Relaxed crystal structures

Mn3SiO5 (C2/m), relaxed in r2SCAN+U:
{"group": "C2/m", "cell": {"a": 5.486, "b": 9.381, "c": 9.608, "beta": 90.29}, "sites": [["Mn", "4i", 0.3754, 0, 0.1486], ["Mn", "8j", 0.1644, 0.172, 0.8727], ["Si", "4i", 0.003, 0, 0.3338], ["O", "2a", 0, 0, 0], ["O", "2c", 0, 0, 0.5], ["O", "4g", 0, 0.3355, 0], ["O", "4i", 0.2736, 0, 0.7365], ["O", "8j", 0.1415, 0.139, 0.2644]]}

NdMnWO6 (P21), relaxed in r2SCAN+U:
{"group": "P2_1", "cell": {"a": 5.263, "b": 5.284, "c": 8.262, "beta": 89.85}, "sites": [["Nd", "2a", 0.7448, 0.03, -0.0001], ["Mn", "2a", 0.7402, 0.5019, 0.7335], ["W", "2a", 0.241, 0.0001, 0.7222], ["O", "2a", 0.8109, 0.494, 0.0151], ["O", "2a", 0.6796, 0.5133, 0.4833], ["O", "2a", 0.4724, 0.2721, 0.7976], ["O", "2a", 0.0389, 0.711, 0.7356], ["O", "2a", 0.9633, 0.2134, 0.7345], ["O", "2a", 0.5243, 0.7758, 0.7972]]}

NdMnReO6 (P21), relaxed in r2SCAN+U:
{"group": "P2_1", "cell": {"a": 5.423, "b": 5.447, "c": 8.1, "beta": 90.76}, "sites": [["Nd", "2a", 0.7442, 0.04, 0.0009], ["Mn", "2a", 0.7409, 0.5091, 0.7309], ["Re", "2a", 0.2427, -0.0006, 0.7297], ["O", "2a", 0.8282, 0.4827, 0.0042], ["O", "2a", 0.6745, 0.5163, 0.4768], ["O", "2a", 0.4535, 0.2572, 0.8053], ["O", "2a", 0.0689, 0.714, 0.7302], ["O", "2a", 0.9717, 0.1882, 0.734], ["O", "2a", 0.5135, 0.7915, 0.8085]]}

NdMnReO6 (Pc), relaxed in r2SCAN+U:
{"group": "Pn", "cell": {"a": 5.393, "b": 5.704, "c": 7.727, "beta": 89.92}, "sites": [["Nd", "2a", 0.99, 0.8307, 0.25], ["Mn", "2a", -0.0054, 0.2721, 0.0008], ["Re", "2a", 0.5023, 0.7283, 0.0007], ["O", "2a", 0.0676, 0.2406, 0.2664], ["O", "2a", 0.9103, 0.2757, 0.7377], ["O", "2a", 0.7088, 0.0061, 0.0346], ["O", "2a", 0.3311, 0.4568, 0.9552], ["O", "2a", 0.237, 0.9421, 0.9742], ["O", "2a", 0.7894, 0.5666, 0.0551]]}

NdMnReO6 (P21), relaxed in r2SCAN:
{"group": "P2_1", "cell": {"a": 5.39, "b": 5.408, "c": 8.029, "beta": 90.31}, "sites": [["Nd", "2a", 0.7441, 0.04, 0.0011], ["Mn", "2a", 0.7465, 0.512, 0.7322], ["Re", "2a", 0.2462, 0.0027, 0.7259], ["O", "2a", 0.8244, 0.4882, 0.0036], ["O", "2a", 0.6699, 0.5186, 0.4834], ["O", "2a", 0.46, 0.2612, 0.8015], ["O", "2a", 0.0678, 0.7154, 0.7292], ["O", "2a", 0.9734, 0.1948, 0.7323], ["O", "2a", 0.5171, 0.7907, 0.8044]]}

Mn2V2O9 (Immm), relaxed in r2SCAN+U:
{"group": "Immm", "cell": {"a": 8.893, "b": 2.806, "c": 12.164}, "sites": [["Mn", "4f", 0.1697, 0.5, 0], ["V", "4i", 0, 0, 0.1952], ["O", "2a", 0, 0, 0], ["O", "4e", 0.2931, 0, 0], ["O", "4i", 0, 0, 0.323], ["O", "8m", 0.6392, 0, 0.6576]]}

NdMnReO6 (Pna21), relaxed in r2SCAN+U:
{"group": "Pna2_1", "cell": {"a": 11.23, "b": 5.303, "c": 7.548}, "sites": [["Nd", "4a", 0.4563, 0.0417, 0.25], ["Re", "4a", 0.3577, 0.5525, 0.5057], ["Mn", "4a", 0.3573, 0.5405, 0.9945], ["O", "4a", 0.2962, 0.8573, 0.4352], ["O", "4a", 0.2182, 0.4012, 0.5603], ["O", "4a", 0.5159, 0.7404, 0.4646], ["O", "4a", 0.4631, 0.2728, 0.5428], ["O", "4a", 0.3795, 0.6631, 0.7366], ["O", "4a", 0.3577, 0.4478, 0.2693]]}

NdMnReO6 (P312), relaxed in r2SCAN+U:
{"group": "P312", "cell": {"a": 5.292, "c": 4.971}, "sites": [["Nd", "1a", 0, 0, 0], ["Mn", "1d", "1/3", "2/3", 0.5], ["Re", "1f", "2/3", "1/3", 0.5], ["O", "6l", 0.3804, 0.0341, 0.2855]]}
